Relaxed structures: P4/mmm TiAlN2(001) [rock salt (100)] on P63/mmc La(0001)

16 cells of TiAlN2(001) on 11 of La(0001), with [1-20] along [1-100]; the film is strained by +0.6% and −2.6% in the plane and +1.1% along its normal. The learned potential PET-MAD placed the film on the substrate, for up to three pairs of terminations. DFT then relaxed up to 6 Å on each side of the interface, with the rest of the substrate held and the rest of the film rigid, and the same atoms of each slab alone.

The interface (48 Al, 44 La, 96 N and 48 Ti atoms), relaxed in r2SCAN+rVV10:
236
Lattice="0 6.4957 0 -20.6265 -3.2478 0 0 0 35.84" pbc="T T F"
La -20.622 -1.089 6.918
La -16.872 -1.089 6.918
La -13.122 -1.089 6.918
La -9.372 -1.089 6.918
La -18.747 2.159 6.918
La -14.997 2.159 6.918
La -11.247 2.159 6.918
La -7.496 2.159 6.918
La -3.746 2.159 6.918
La -5.621 5.407 6.918
La -1.871 5.407 6.918
La -18.739 -0.012 9.687
La -14.989 -0.012 9.687
La -11.239 -0.012 9.687
La -7.489 -0.012 9.687
La -3.738 -0.012 9.687
La -20.614 3.236 9.687
La -16.864 3.236 9.687
La -13.114 3.236 9.687
La -9.364 3.236 9.687
La -5.613 3.236 9.687
La -1.863 3.236 9.687
La -14.873 2.062 12.628
La -12.958 -1.172 12.734
La -9.28 -1.234 12.74
La -7.317 1.985 12.7
La -1.944 5.153 12.704
La -5.644 5.346 12.738
La -20.54 -1.324 12.793
La -11.082 2.083 12.841
La -16.656 -1.111 12.9
La -3.495 1.924 13.011
La -18.908 2.013 12.982
La -12.993 1.049 15.824
La -7.647 3.843 15.784
La -11.162 4.561 15.844
La -18.098 -1.469 15.904
La -9.135 0.626 15.918
La -5.854 0.986 15.872
La -16.767 2.043 15.935
La -14.362 4.169 15.886
La -4.363 4.455 15.923
La -1.655 0.245 16.042
La -0.558 3.736 15.955
Ti -6.879 -0.919 18.476
Ti -12.088 3.082 18.541
Ti -9.478 4.345 18.538
Ti -15.978 -1.998 18.555
Ti -13.375 -0.778 18.576
Ti -19.806 -0.578 18.63
Ti -4.295 0.286 18.571
Ti -10.803 0.462 18.572
Ti -17.244 0.623 18.646
N -12.734 1.156 18.631
Ti -8.166 1.717 18.567
Ti -14.676 1.863 18.558
Ti -5.596 2.938 18.575
Ti -18.56 3.256 18.609
Ti -2.989 4.15 18.594
N -11.419 -1.489 18.67
N -17.895 -1.298 18.672
N -8.842 -0.205 18.675
N -6.228 1.003 18.668
Ti -1.767 1.534 18.728
N -10.131 2.392 18.708
N -16.61 2.544 18.697
N -1.087 3.427 18.719
N -7.548 3.654 18.652
N -14.034 3.808 18.676
N -4.934 4.848 18.674
Ti -0.447 5.353 18.717
N -2.377 6.099 18.748
N -20.465 -2.491 18.778
N -15.313 -0.07 18.801
N -19.177 1.362 18.8
N -3.676 2.223 18.804
Al -11.419 -1.478 20.692
Al -17.863 -1.288 20.736
N -6.905 -0.938 20.745
Al -8.837 -0.231 20.682
Al -15.286 -0.059 20.743
Al -6.263 0.98 20.694
Al -12.721 1.174 20.694
Al -10.132 2.397 20.695
Al -16.575 2.58 20.724
N -12.078 3.095 20.748
Al -7.557 3.644 20.685
Al -14.009 3.808 20.698
Al -4.982 4.85 20.7
Al -20.439 -2.477 20.785
N -15.947 -1.999 20.776
N -13.345 -0.76 20.764
N -19.798 -0.564 20.802
N -4.34 0.267 20.781
N -10.793 0.461 20.751
N -17.235 0.644 20.796
Al -19.149 1.365 20.78
N -1.748 1.5 20.819
N -8.186 1.701 20.757
N -14.64 1.889 20.77
Al -3.712 2.22 20.763
N -5.635 2.929 20.768
N -18.505 3.307 20.795
Al -1.11 3.423 20.777
N -3.04 4.147 20.792
N -9.487 4.334 20.753
N -0.478 5.335 20.824
Al -2.419 6.064 20.765
N -20.447 -2.478 22.905
Ti -15.932 -1.981 22.876
N -11.421 -1.465 22.887
N -17.865 -1.265 22.907
Ti -6.918 -0.946 22.869
Ti -13.348 -0.757 22.865
Ti -19.798 -0.554 22.891
N -8.847 -0.237 22.882
N -15.286 -0.048 22.883
Ti -4.347 0.266 22.879
Ti -10.783 0.465 22.858
Ti -17.22 0.659 22.88
N -6.272 0.982 22.892
N -12.711 1.174 22.89
N -19.157 1.377 22.9
Ti -1.761 1.491 22.888
Ti -8.2 1.692 22.861
Ti -14.64 1.888 22.87
N -3.699 2.2 22.889
N -10.135 2.397 22.874
N -16.576 2.588 22.901
Ti -5.638 2.916 22.87
Ti -12.068 3.102 22.862
Ti -18.507 3.305 22.885
N -1.113 3.414 22.907
N -7.561 3.622 22.893
N -14 3.813 22.894
Ti -3.053 4.132 22.884
Ti -9.489 4.33 22.863
N -4.985 4.838 22.9
Ti -0.467 5.34 22.893
N -2.406 6.058 22.903
Al -20.449 -2.476 24.989
N -15.937 -1.968 24.989
Al -11.425 -1.461 24.989
Al -17.871 -1.258 24.989
N -6.913 -0.953 24.989
N -13.359 -0.75 24.989
N -19.804 -0.547 24.989
Al -8.847 -0.243 24.989
Al -15.292 -0.04 24.989
N -4.335 0.265 24.989
N -10.78 0.468 24.989
N -17.226 0.671 24.989
Al -6.268 0.975 24.989
Al -12.714 1.178 24.989
Al -19.16 1.381 24.989
N -1.756 1.483 24.989
N -8.202 1.686 24.989
N -14.648 1.889 24.989
Al -3.69 2.193 24.989
Al -10.136 2.396 24.989
Al -16.581 2.599 24.989
N -5.624 2.904 24.989
N -12.069 3.107 24.989
N -18.515 3.309 24.989
Al -1.112 3.411 24.989
Al -7.557 3.614 24.989
Al -14.003 3.817 24.989
N -3.045 4.122 24.989
N -9.491 4.324 24.989
Al -4.979 4.832 24.989
N -0.467 5.339 24.989
Al -2.401 6.05 24.989
N -20.45 -2.476 27.084
Ti -15.938 -1.969 27.087
N -11.425 -1.461 27.084
N -17.871 -1.258 27.084
Ti -6.914 -0.954 27.087
Ti -13.359 -0.751 27.087
Ti -19.805 -0.548 27.087
N -8.847 -0.243 27.084
N -15.293 -0.04 27.084
Ti -4.335 0.264 27.087
Ti -10.781 0.467 27.087
Ti -17.227 0.67 27.087
N -6.269 0.975 27.084
N -12.715 1.177 27.084
N -19.16 1.38 27.084
Ti -1.757 1.482 27.087
Ti -8.203 1.685 27.087
Ti -14.649 1.888 27.087
N -3.69 2.193 27.084
N -10.136 2.396 27.084
N -16.582 2.599 27.084
Ti -5.625 2.903 27.087
Ti -12.07 3.106 27.087
Ti -18.516 3.309 27.087
N -1.112 3.41 27.084
N -7.558 3.613 27.084
N -14.004 3.816 27.084
Ti -3.046 4.121 27.087
Ti -9.492 4.324 27.087
N -4.98 4.831 27.084
Ti -0.468 5.339 27.087
N -2.401 6.049 27.084
Al -20.45 -2.473 29.176
Al -11.426 -1.458 29.176
Al -17.872 -1.255 29.176
Al -8.848 -0.24 29.176
Al -15.294 -0.037 29.176
Al -6.269 0.978 29.176
Al -12.715 1.181 29.176
Al -19.161 1.384 29.176
Al -3.691 2.196 29.176
Al -10.137 2.399 29.176
Al -16.583 2.602 29.176
Al -1.113 3.414 29.176
Al -7.559 3.617 29.176
Al -14.004 3.82 29.176
Al -4.98 4.835 29.176
Al -2.402 6.053 29.176
N -15.942 -1.968 29.263
N -6.918 -0.953 29.263
N -13.364 -0.75 29.263
N -19.81 -0.548 29.263
N -4.34 0.264 29.263
N -10.786 0.468 29.263
N -17.232 0.67 29.263
N -1.762 1.482 29.263
N -8.207 1.685 29.263
N -14.653 1.888 29.263
N -5.629 2.903 29.263
N -12.075 3.106 29.263
N -18.521 3.309 29.263
N -3.051 4.121 29.263
N -9.497 4.324 29.263
N -0.472 5.339 29.263

The strained slab of P4/mmm TiAlN2(001) [rock salt (100)] alone (48 Al, 96 N and 48 Ti atoms), relaxed in r2SCAN+rVV10:
192
Lattice="0 6.4957 0 -20.6265 -3.2478 0 0 0 24" pbc="T T F"
N -20.487 -2.466 6.688
Ti -15.975 -1.958 6.741
N -11.463 -1.451 6.688
N -17.909 -1.248 6.688
Ti -6.951 -0.943 6.741
Ti -13.397 -0.74 6.741
Ti -19.842 -0.537 6.741
N -8.884 -0.233 6.688
N -15.33 -0.03 6.688
Ti -4.372 0.275 6.741
Ti -10.818 0.478 6.741
Ti -17.264 0.681 6.741
N -6.306 0.985 6.688
N -12.752 1.188 6.688
N -19.198 1.391 6.688
Ti -1.794 1.493 6.741
Ti -8.24 1.696 6.741
Ti -14.686 1.899 6.741
N -3.728 2.203 6.688
N -10.174 2.406 6.688
N -16.619 2.609 6.688
Ti -5.662 2.914 6.741
Ti -12.107 3.117 6.741
Ti -18.553 3.32 6.741
N -1.149 3.421 6.688
N -7.595 3.624 6.688
N -14.041 3.827 6.688
Ti -3.083 4.132 6.741
Ti -9.529 4.335 6.741
N -5.017 4.842 6.688
Ti -0.505 5.349 6.741
N -2.439 6.06 6.688
Al -20.487 -2.466 8.788
N -15.975 -1.958 8.777
Al -11.463 -1.451 8.788
Al -17.909 -1.248 8.788
N -6.951 -0.943 8.778
N -13.397 -0.74 8.777
N -19.843 -0.537 8.778
Al -8.884 -0.233 8.788
Al -15.33 -0.03 8.788
N -4.373 0.275 8.778
N -10.818 0.478 8.777
N -17.264 0.681 8.778
Al -6.306 0.985 8.788
Al -12.752 1.188 8.788
Al -19.198 1.391 8.788
N -1.794 1.493 8.778
N -8.24 1.696 8.778
N -14.686 1.899 8.778
Al -3.728 2.203 8.788
Al -10.174 2.406 8.788
Al -16.619 2.609 8.788
N -5.662 2.913 8.778
N -12.108 3.117 8.778
N -18.553 3.32 8.778
Al -1.15 3.421 8.788
Al -7.595 3.624 8.788
Al -14.041 3.827 8.788
N -3.083 4.131 8.778
N -9.529 4.335 8.778
Al -5.017 4.842 8.788
N -0.505 5.349 8.777
Al -2.439 6.06 8.788
N -20.488 -2.466 10.885
Ti -15.975 -1.958 10.892
N -11.463 -1.451 10.885
N -17.909 -1.248 10.885
Ti -6.951 -0.943 10.892
Ti -13.397 -0.74 10.892
Ti -19.843 -0.537 10.892
N -8.885 -0.233 10.885
N -15.331 -0.03 10.885
Ti -4.373 0.275 10.892
Ti -10.819 0.478 10.892
Ti -17.265 0.681 10.892
N -6.307 0.985 10.885
N -12.753 1.188 10.885
N -19.198 1.391 10.885
Ti -1.795 1.492 10.892
Ti -8.241 1.696 10.892
Ti -14.686 1.898 10.892
N -3.728 2.203 10.885
N -10.174 2.406 10.885
N -16.62 2.609 10.885
Ti -5.662 2.913 10.892
Ti -12.108 3.116 10.892
Ti -18.554 3.32 10.892
N -1.15 3.421 10.885
N -7.596 3.624 10.885
N -14.042 3.827 10.885
Ti -3.084 4.131 10.892
Ti -9.53 4.334 10.892
N -5.018 4.842 10.885
Ti -0.506 5.349 10.892
N -2.439 6.06 10.885
Al -20.488 -2.466 12.995
N -15.976 -1.958 12.995
Al -11.464 -1.451 12.995
Al -17.909 -1.248 12.995
N -6.952 -0.943 12.995
N -13.397 -0.74 12.995
N -19.843 -0.537 12.995
Al -8.885 -0.233 12.995
Al -15.331 -0.03 12.995
N -4.373 0.275 12.995
N -10.819 0.478 12.995
N -17.265 0.681 12.995
Al -6.307 0.985 12.995
Al -12.753 1.188 12.995
Al -19.199 1.391 12.995
N -1.795 1.493 12.995
N -8.241 1.696 12.995
N -14.686 1.899 12.995
Al -3.729 2.203 12.995
Al -10.175 2.406 12.995
Al -16.62 2.609 12.995
N -5.662 2.913 12.995
N -12.108 3.116 12.995
N -18.554 3.319 12.995
Al -1.15 3.421 12.995
Al -7.596 3.624 12.995
Al -14.042 3.827 12.995
N -3.084 4.131 12.995
N -9.53 4.334 12.995
Al -5.018 4.842 12.995
N -0.506 5.349 12.995
Al -2.44 6.06 12.995
N -20.488 -2.466 15.09
Ti -15.977 -1.959 15.094
N -11.464 -1.451 15.09
N -17.91 -1.248 15.09
Ti -6.952 -0.944 15.094
Ti -13.398 -0.741 15.094
Ti -19.844 -0.538 15.094
N -8.886 -0.234 15.09
N -15.332 -0.031 15.09
Ti -4.374 0.274 15.094
Ti -10.82 0.477 15.094
Ti -17.266 0.68 15.094
N -6.308 0.984 15.09
N -12.753 1.187 15.09
N -19.199 1.39 15.09
Ti -1.796 1.492 15.094
Ti -8.242 1.695 15.094
Ti -14.688 1.898 15.094
N -3.729 2.202 15.09
N -10.175 2.405 15.09
N -16.621 2.608 15.09
Ti -5.663 2.913 15.094
Ti -12.109 3.116 15.094
Ti -18.555 3.319 15.094
N -1.151 3.42 15.09
N -7.597 3.623 15.09
N -14.043 3.826 15.09
Ti -3.085 4.131 15.094
Ti -9.531 4.334 15.094
N -5.018 4.841 15.09
Ti -0.507 5.349 15.094
N -2.44 6.059 15.09
Al -20.489 -2.463 17.183
Al -11.465 -1.448 17.183
Al -17.911 -1.245 17.183
Al -8.887 -0.23 17.183
Al -15.332 -0.027 17.183
Al -6.308 0.988 17.183
Al -12.754 1.191 17.183
Al -19.2 1.394 17.183
Al -3.73 2.206 17.183
Al -10.176 2.409 17.183
Al -16.622 2.612 17.183
Al -1.152 3.424 17.183
Al -7.598 3.627 17.183
Al -14.043 3.83 17.183
Al -5.019 4.845 17.183
Al -2.441 6.062 17.183
N -15.981 -1.959 17.27
N -6.957 -0.944 17.27
N -13.403 -0.741 17.27
N -19.849 -0.538 17.27
N -4.379 0.274 17.27
N -10.825 0.477 17.27
N -17.27 0.68 17.27
N -1.8 1.492 17.27
N -8.246 1.695 17.27
N -14.692 1.898 17.27
N -5.668 2.913 17.27
N -12.114 3.116 17.27
N -18.559 3.319 17.27
N -3.09 4.131 17.27
N -9.535 4.334 17.27
N -0.511 5.349 17.27

The strained slab of P4/mmm TiAlN2(001) [rock salt (100)] alone (48 Al, 96 N and 48 Ti atoms), relaxed in r2SCAN+rVV10:
192
Lattice="0 6.4957 0 -20.6265 -3.2478 0 0 0 24" pbc="T T F"
N -19.174 -1.955 6.699
N -10.149 -0.94 6.699
N -16.596 -0.737 6.699
N -1.125 0.075 6.699
N -7.571 0.278 6.699
N -14.017 0.481 6.699
N -20.463 0.684 6.699
N -4.993 1.496 6.699
N -11.439 1.699 6.699
N -17.884 1.902 6.699
N -2.414 2.714 6.699
N -8.86 2.917 6.699
N -15.306 3.12 6.699
N -6.282 4.135 6.699
N -12.728 4.338 6.699
N -3.704 5.353 6.699
Al -17.24 -2.666 6.805
Al -14.662 -1.448 6.805
Al -5.638 -0.433 6.805
Al -12.083 -0.23 6.805
Al -18.529 -0.027 6.805
Al -3.059 0.785 6.805
Al -9.505 0.988 6.805
Al -15.951 1.191 6.805
Al -0.481 2.003 6.805
Al -6.927 2.206 6.805
Al -13.372 2.409 6.805
Al -19.818 2.612 6.805
Al -4.348 3.424 6.805
Al -10.794 3.627 6.805
Al -1.77 4.642 6.805
Al -8.216 4.845 6.805
N -17.24 -2.666 8.872
Ti -19.174 -1.955 8.873
N -14.662 -1.448 8.872
Ti -10.149 -0.94 8.873
Ti -16.595 -0.737 8.873
N -5.638 -0.433 8.872
N -12.083 -0.23 8.872
N -18.529 -0.027 8.872
Ti -1.125 0.075 8.873
Ti -7.571 0.278 8.873
Ti -14.017 0.481 8.873
Ti -20.463 0.684 8.873
N -3.059 0.785 8.872
N -9.505 0.988 8.872
N -15.951 1.191 8.872
Ti -4.993 1.496 8.873
Ti -11.439 1.699 8.873
Ti -17.884 1.902 8.873
N -0.481 2.003 8.872
N -6.927 2.206 8.872
N -13.372 2.409 8.872
N -19.818 2.612 8.872
Ti -2.415 2.714 8.873
Ti -8.86 2.917 8.873
Ti -15.306 3.12 8.873
N -4.348 3.424 8.872
N -10.794 3.627 8.872
Ti -6.282 4.135 8.873
Ti -12.728 4.338 8.873
N -1.77 4.642 8.872
N -8.216 4.845 8.872
Ti -3.704 5.353 8.873
Al -17.24 -2.666 10.982
N -19.173 -1.955 10.995
Al -14.661 -1.448 10.982
N -10.149 -0.94 10.995
N -16.595 -0.737 10.995
Al -5.637 -0.433 10.982
Al -12.083 -0.23 10.982
Al -18.529 -0.027 10.982
N -1.125 0.075 10.995
N -7.571 0.278 10.995
N -14.017 0.481 10.995
N -20.462 0.684 10.995
Al -3.059 0.785 10.982
Al -9.505 0.988 10.982
Al -15.95 1.191 10.982
N -4.993 1.496 10.995
N -11.438 1.699 10.995
N -17.884 1.902 10.995
Al -0.481 2.003 10.982
Al -6.926 2.206 10.982
Al -13.372 2.409 10.982
Al -19.818 2.612 10.982
N -2.414 2.714 10.995
N -8.86 2.917 10.995
N -15.306 3.12 10.995
Al -4.348 3.424 10.982
Al -10.794 3.627 10.982
N -6.282 4.135 10.995
N -12.728 4.338 10.995
Al -1.77 4.642 10.982
Al -8.216 4.845 10.982
N -3.704 5.353 10.995
N -17.239 -2.666 13.1
Ti -19.173 -1.955 13.1
N -14.661 -1.448 13.1
Ti -10.149 -0.94 13.1
Ti -16.595 -0.737 13.1
N -5.637 -0.433 13.1
N -12.083 -0.23 13.1
N -18.529 -0.027 13.1
Ti -1.125 0.075 13.1
Ti -7.571 0.278 13.1
Ti -14.017 0.481 13.1
Ti -20.462 0.684 13.1
N -3.059 0.785 13.1
N -9.505 0.988 13.1
N -15.95 1.191 13.1
Ti -4.992 1.496 13.1
Ti -11.438 1.699 13.1
Ti -17.884 1.902 13.1
N -0.48 2.003 13.1
N -6.926 2.206 13.1
N -13.372 2.409 13.1
N -19.818 2.612 13.1
Ti -2.414 2.714 13.1
Ti -8.86 2.917 13.1
Ti -15.306 3.12 13.1
N -4.348 3.424 13.1
N -10.794 3.627 13.1
Ti -6.282 4.135 13.1
Ti -12.727 4.338 13.1
N -1.77 4.642 13.1
N -8.215 4.845 13.1
Ti -3.703 5.353 13.1
Al -17.24 -2.665 15.191
N -19.175 -1.955 15.191
Al -14.661 -1.447 15.191
N -10.151 -0.94 15.191
N -16.597 -0.737 15.191
Al -5.637 -0.432 15.191
Al -12.083 -0.229 15.191
Al -18.529 -0.026 15.191
N -1.127 0.075 15.191
N -7.572 0.278 15.191
N -14.018 0.481 15.191
N -20.464 0.684 15.191
Al -3.059 0.786 15.191
Al -9.505 0.989 15.191
Al -15.95 1.192 15.191
N -4.994 1.496 15.191
N -11.44 1.699 15.191
N -17.886 1.902 15.191
Al -0.481 2.004 15.191
Al -6.926 2.207 15.191
Al -13.372 2.41 15.191
Al -19.818 2.613 15.191
N -2.416 2.714 15.191
N -8.862 2.917 15.191
N -15.307 3.12 15.191
Al -4.348 3.425 15.191
Al -10.794 3.628 15.191
N -6.283 4.135 15.191
N -12.729 4.338 15.191
Al -1.77 4.643 15.191
Al -8.216 4.846 15.191
N -3.705 5.353 15.191
Ti -19.176 -1.956 17.211
Ti -10.152 -0.941 17.211
Ti -16.598 -0.738 17.211
Ti -1.128 0.074 17.211
Ti -7.574 0.277 17.211
Ti -14.02 0.48 17.211
Ti -20.465 0.683 17.211
Ti -4.996 1.495 17.211
Ti -11.441 1.698 17.211
Ti -17.887 1.901 17.211
Ti -2.417 2.713 17.211
Ti -8.863 2.916 17.211
Ti -15.309 3.119 17.211
Ti -6.285 4.134 17.211
Ti -12.73 4.337 17.211
Ti -3.706 5.352 17.211
N -17.242 -2.666 17.268
N -14.664 -1.448 17.268
N -5.639 -0.433 17.268
N -12.085 -0.23 17.268
N -18.531 -0.027 17.268
N -3.061 0.785 17.268
N -9.507 0.988 17.268
N -15.953 1.191 17.268
N -0.483 2.003 17.268
N -6.929 2.206 17.268
N -13.374 2.409 17.268
N -19.82 2.612 17.268
N -4.35 3.424 17.268
N -10.796 3.627 17.268
N -1.772 4.642 17.268
N -8.218 4.845 17.268
